Relaxed surfaces of Sc6FeAl2 (P-62m)

Miller indices refer to the conventional cell with roughly a = 7.8 Å, c = 3.5 Å. A slab's termination, or an adsorbate's site, needn't be the most stable one. Unless it was free, the lattice is the bulk crystal's, which may come from another functional.

A (11-20) slab (6 Al, 3 Fe and 18 Sc atoms, net moment 4.1 μB), relaxed in r2SCAN with the first 9 atoms held:
27
Lattice="3.5353 0 0 0 13.6877 0 0 0 25.6972" pbc="T T F"
Sc 1.768 6.844 11.401
Sc 0 4.13 11.764
Sc 0 9.557 11.764
Sc 0 0 12.513
Al 1.768 2.281 13.331
Fe 0 6.844 13.331
Al 1.768 11.406 13.331
Sc 1.768 5.173 14.296
Sc 1.768 8.515 14.296
Sc 1.768 0 7.317
Sc 0 2.738 7.935
Sc 0 10.949 7.935
Sc 0 6.844 8.718
Fe 0 0 9.097
Al 1.768 4.584 9.361
Al 1.768 9.104 9.361
Sc 1.768 1.619 10.299
Sc 1.768 12.069 10.299
Sc 1.768 0 15.302
Sc 0 2.639 15.79
Sc 0 11.048 15.79
Sc 0 6.844 16.466
Fe 0 0 17.148
Al 1.768 4.504 17.183
Al 1.768 9.183 17.183
Sc 1.768 1.62 18.223
Sc 1.768 12.067 18.223

A (11-21) slab (8 Al, 4 Fe and 24 Sc atoms, net moment 2 μB), relaxed in r2SCAN with the first 18 atoms held:
36
Lattice="8.6573 0 0 -2.1631 8.3827 0 0 0 24.152" pbc="T T F"
Al 5.772 0.001 10.085
Al -1.441 5.59 10.085
Sc 5.747 2.988 10.357
Sc 1.457 6.312 10.357
Sc 3.046 1.203 10.728
Sc 0.404 3.25 10.728
Sc 0.014 0.018 10.857
Fe 2.887 3.727 11.402
Sc 4.49 5.796 11.433
Al 7.216 1.865 12.719
Al 0.002 7.453 12.719
Sc 7.191 4.852 12.992
Sc 2.901 8.175 12.992
Sc 4.49 3.067 13.363
Sc 1.848 5.114 13.363
Sc 1.457 1.881 13.491
Fe 4.331 5.591 14.037
Sc 5.934 7.659 14.067
Sc 4.181 1.368 7.799
Al 6.109 3.989 7.751
Sc 0.28 4.39 7.799
Al 2.336 6.912 7.751
Sc 7.665 1.459 8.148
Sc -0.502 7.786 8.148
Sc 5.143 6.638 8.265
Fe 1.503 1.94 8.771
Sc 3.2 4.131 8.866
Al 3.533 0.841 15.286
Al -0.069 3.631 15.286
Sc 6.469 1.582 15.555
Sc -0.085 6.659 15.555
Sc 2.882 3.719 15.884
Sc 5.886 4.923 15.936
Sc 3.296 6.929 15.936
Sc 0.877 1.132 16.539
Fe 5.863 7.568 16.506

A (10-10) slab (4 Al, 2 Fe and 12 Sc atoms, net moment 0.4 μB), relaxed in r2SCAN:
18
Lattice="3.5353 0 0 0 7.9026 0 0 0 27.1707" pbc="T T F"
Sc 0 5.532 7.607
Al 1.768 7.806 8.031
Sc 1.768 2.867 8.338
Fe 0 3.88 9.915
Sc 0 0.885 10.156
Sc 1.768 5.854 10.201
Sc 1.768 3.099 11.765
Al 1.768 0.035 12.447
Sc 0 5.605 12.96
Sc 0 1.653 14.211
Al 1.768 3.987 14.724
Sc 1.768 7.05 15.405
Sc 1.768 1.902 16.97
Sc 0 4.837 17.015
Fe 0 7.831 17.256
Sc 1.768 6.818 18.832
Al 1.768 3.855 19.139
Sc 0 1.58 19.564

A (20-21) slab (10 Al, 5 Fe and 30 Sc atoms, net moment 1 μB), relaxed in r2SCAN with the first 16 atoms held:
45
Lattice="7.9026 0 0 3.9513 9.8403 0 0 0 26.4736" pbc="T T F"
Sc 5.973 6.351 11.647
Sc 6.336 3.193 12.368
Al 7.903 0.637 12.467
Sc 8.867 5.188 12.848
Sc 4.916 0.213 12.905
Sc 3.133 7.621 12.877
Fe 7.903 7.621 12.877
Al 3.951 4.764 13.286
Sc 2.385 2.208 13.386
Sc 5.973 8.891 14.106
Sc 6.336 5.734 14.826
Al 7.903 3.177 14.926
Fe 3.951 0.321 15.335
Sc 7.084 0.321 15.335
Sc 8.867 7.729 15.307
Sc 4.916 2.753 15.364
Sc 10.123 8.173 7.598
Al 3.959 5.862 7.838
Fe 8.098 2.396 7.949
Sc 3.008 2.627 8.019
Sc 8.944 5.063 8.022
Sc 1.149 0.007 8.055
Sc 6.524 7.049 8.598
Al 7.937 9.802 8.657
Sc 5.985 3.919 9.186
Sc 6.508 0.672 9.837
Al 3.975 7.868 9.929
Sc 8.887 2.623 10.41
Fe 7.912 5.125 10.363
Sc 8.956 7.548 10.443
Sc 3.106 5 10.452
Al 3.992 2.13 10.727
Sc 6.29 9.468 11.02
Al 3.961 7.344 15.822
Sc 2.477 4.719 15.9
Sc 1.986 1.554 16.616
Sc 6.452 8.185 17.171
Al 7.928 5.471 17.301
Fe 4.022 3.054 17.499
Sc 6.992 2.754 17.732
Sc 4.863 0.449 17.764
Sc 4.963 5.348 17.833
Al 3.933 9.484 17.979
Sc 10.119 7.18 18.179
Sc 2.303 3.73 18.88

A (10-11) slab (16 Al, 8 Fe and 48 Sc atoms, net moment 1.9 μB), relaxed in r2SCAN with the first 24 atoms held:
72
Lattice="7.9026 0 0 0 15.406 0 0 0 27.464" pbc="T T F"
Sc 2.385 6.915 11.836
Sc 6.336 14.618 11.836
Sc 5.973 2.434 12.162
Sc 2.022 10.137 12.162
Sc 6.336 5.656 12.487
Sc 2.385 13.359 12.487
Sc 0.965 0.949 12.929
Sc 4.916 8.652 12.929
Al 3.951 0.407 13.209
Al 0 8.11 13.209
Fe 0 3.245 13.732
Sc 3.133 3.245 13.732
Fe 3.951 10.948 13.732
Sc 7.084 10.948 13.732
Al 3.951 6.083 14.256
Al 0 13.786 14.256
Sc 0.965 5.541 14.535
Sc 4.916 13.244 14.535
Sc 6.336 0.834 14.977
Sc 2.385 8.537 14.977
Sc 5.973 4.056 15.303
Sc 2.022 11.759 15.303
Sc 6.336 7.278 15.628
Sc 2.385 14.981 15.628
Sc 7.356 7.948 7.788
Sc 3.68 0.238 7.89
Sc 0.989 2.141 8.397
Al 3.905 3.086 8.41
Sc 5.027 10.092 8.41
Al 7.879 10.883 8.431
Sc 2.152 5.336 8.74
Sc 6.229 13.405 8.841
Sc 2.051 8.666 9.134
Sc 6.445 3.92 9.447
Sc 2.533 11.89 9.426
Fe 5.707 0.918 9.501
Sc 4.903 7.017 9.749
Sc 1.079 14.729 9.855
Al 7.865 6.538 10.202
Al 3.974 14.306 10.341
Fe 7.747 1.527 10.539
Fe 3.965 9.37 10.554
Sc 3.154 1.603 10.67
Sc 7.003 9.261 10.654
Al 3.947 4.465 11.007
Al 0.005 12.168 10.979
Sc 0.997 3.867 11.359
Sc 4.969 11.642 11.364
Sc 1.017 2.551 16.1
Sc 4.948 10.326 16.105
Al 3.956 2.026 16.485
Al 7.898 9.728 16.457
Sc 3.052 4.932 16.81
Sc 7.105 12.591 16.794
Fe 0.014 4.824 16.91
Fe 3.796 12.667 16.925
Al 0.022 15.294 17.123
Al 3.914 7.655 17.262
Sc 5.03 14.87 17.609
Sc 0.951 7.177 17.715
Sc 6.485 2.303 18.038
Sc 2.493 10.273 18.017
Fe 1.755 13.276 17.963
Sc 6.002 5.528 18.33
Sc 2.278 0.788 18.623
Sc 6.103 8.858 18.724
Al 3.928 3.31 19.033
Sc 1.076 4.101 19.054
Al 7.856 11.107 19.054
Sc 4.941 12.052 19.067
Sc 7.631 13.955 19.574
Sc 3.404 6.245 19.676

A (21-30) slab (8 Al, 4 Fe and 24 Sc atoms, net moment 4.9 μB), relaxed in r2SCAN with the first 13 atoms held:
36
Lattice="3.5353 0 0 0 20.9082 0 0 0 25.9747" pbc="T T F"
Sc 0 19.441 11.062
Al 1.768 5.974 11.226
Fe 0 1.493 12.088
Sc 0 11.329 12.623
Sc 0 15.527 12.578
Sc 1.768 3.317 12.72
Sc 1.768 8.596 12.78
Al 1.768 17.921 12.95
Sc 1.768 0.035 13.351
Sc 0 6 13.649
Al 1.768 13.441 13.812
Fe 0 8.961 14.675
Sc 0 2.086 15.165
Sc 1.768 14.445 7.466
Sc 0 17.202 7.593
Sc 0 11.902 8.614
Al 1.768 19.263 8.754
Fe 0 14.797 9.219
Sc 0 8.061 10.142
Sc 1.768 16.653 10.096
Sc 1.768 1.11 10.195
Sc 0 3.946 10.161
Al 1.768 10.391 10.365
Sc 1.768 13.479 10.726
Sc 1.768 10.823 15.278
Sc 1.768 16.072 15.316
Sc 0 18.751 15.291
Al 1.768 4.478 15.397
Sc 1.768 7.476 15.915
Sc 0 13.58 16.274
Al 1.768 20.84 16.309
Fe 0 16.425 17.127
Sc 0 9.705 17.557
Sc 1.768 18.216 17.882
Al 1.768 12.023 17.977
Sc 1.768 15.042 18.486

A (31-40) slab (12 Al, 6 Fe and 36 Sc atoms, net moment 7.1 μB), relaxed in r2SCAN with the first 22 atoms held:
54
Lattice="3.5353 0 0 0 28.4931 0 0 0 28.039" pbc="T T F"
Sc 1.768 9.328 11.65
Sc 1.768 4.065 12.069
Al 1.768 14.247 12.239
Sc 0 23.883 12.718
Sc 0 6.822 12.751
Al 1.768 26.301 12.871
Sc 1.768 0.854 12.996
Sc 0 19.707 13.144
Fe 0 9.863 13.504
Sc 1.768 16.999 13.548
Sc 1.768 11.736 13.968
Al 1.768 21.918 14.137
Sc 0 3.061 14.616
Sc 0 14.493 14.65
Al 1.768 5.479 14.769
Sc 1.768 8.525 14.895
Sc 0 27.378 15.043
Fe 0 17.534 15.402
Sc 1.768 24.67 15.446
Sc 1.768 19.408 15.866
Al 1.768 1.096 16.035
Sc 0 10.732 16.514
Sc 0 25.037 7.591
Sc 1.768 22.298 7.731
Al 1.768 27.19 8.557
Sc 0 19.885 9.109
Fe 0 22.82 9.445
Sc 0 4.333 9.522
Sc 1.768 1.564 9.653
Sc 1.768 24.751 10.147
Al 1.768 6.495 10.447
Sc 0 27.633 10.843
Sc 0 16.22 10.97
Al 1.768 18.558 10.991
Sc 1.768 21.658 11.069
Sc 0 12.14 11.357
Fe 0 2.171 11.456
Al 1.768 13.13 16.526
Sc 0 22.216 16.594
Sc 1.768 16.146 16.76
Sc 0 6.515 17.027
Sc 1.768 3.841 17.293
Fe 0 25.092 17.449
Sc 1.768 27.044 17.741
Al 1.768 8.687 17.852
Sc 0 18.455 18.234
Al 1.768 20.777 18.421
Sc 0 1.429 18.458
Sc 1.768 23.782 18.802
Fe 0 4.363 19.059
Sc 1.768 6.21 19.654
Sc 0 26.191 20.157
Al 1.768 0.046 20.312
Sc 1.768 3.094 20.527

A (21-31) slab (10 Al, 5 Fe and 30 Sc atoms, net moment 1.5 μB), relaxed in r2SCAN with the first 18 atoms held:
45
Lattice="8.6573 0 0 -0.7194 10.5796 0 0 0 24.5103" pbc="T T F"
Sc 0.883 10.428 10.341
Fe 1.444 2.461 10.365
Al 7.216 6.398 10.713
Sc 1.457 7.165 10.797
Sc 6.508 9.312 10.761
Sc 5.747 3.946 11.625
Sc 0.404 4.292 11.919
Sc 4.49 6.933 11.967
Al 5.772 0.985 12.105
Sc 3.046 2.31 12.429
Fe 2.887 4.922 12.453
Sc 0.014 1.194 12.848
Al 0.002 8.859 12.801
Sc 2.901 9.626 12.885
Sc 7.191 6.407 13.713
Sc 1.848 6.753 14.006
Sc 5.934 9.394 14.055
Al 7.216 3.446 14.193
Sc 1.999 9.566 7.613
Sc 1.298 1.842 7.84
Sc 5.684 10.221 7.79
Al 2.23 6.789 8.071
Sc 8.106 7.854 8.243
Fe -0.672 10.316 8.58
Sc 5.042 6.997 8.705
Al 6.008 4.269 8.815
Sc 0.159 4.744 8.905
Sc 4.229 1.515 9.538
Sc 7.538 1.85 9.811
Sc 3.137 4.53 9.854
Al 3.643 9.182 10.007
Sc 4.507 4.69 14.492
Fe 4.302 7.354 14.599
Sc 1.449 3.747 14.736
Al 2.305 0.754 14.927
Sc 5.345 1.397 14.995
Sc -0.111 8.87 15.746
Sc 8.459 1.463 16.123
Sc 3.347 9.175 16.1
Al -0.182 5.643 16.172
Al 3.407 2.774 16.518
Sc 5.889 7.171 16.584
Fe 6.061 9.991 16.558
Sc 2.85 5.844 16.774
Sc 6.208 3.837 16.89
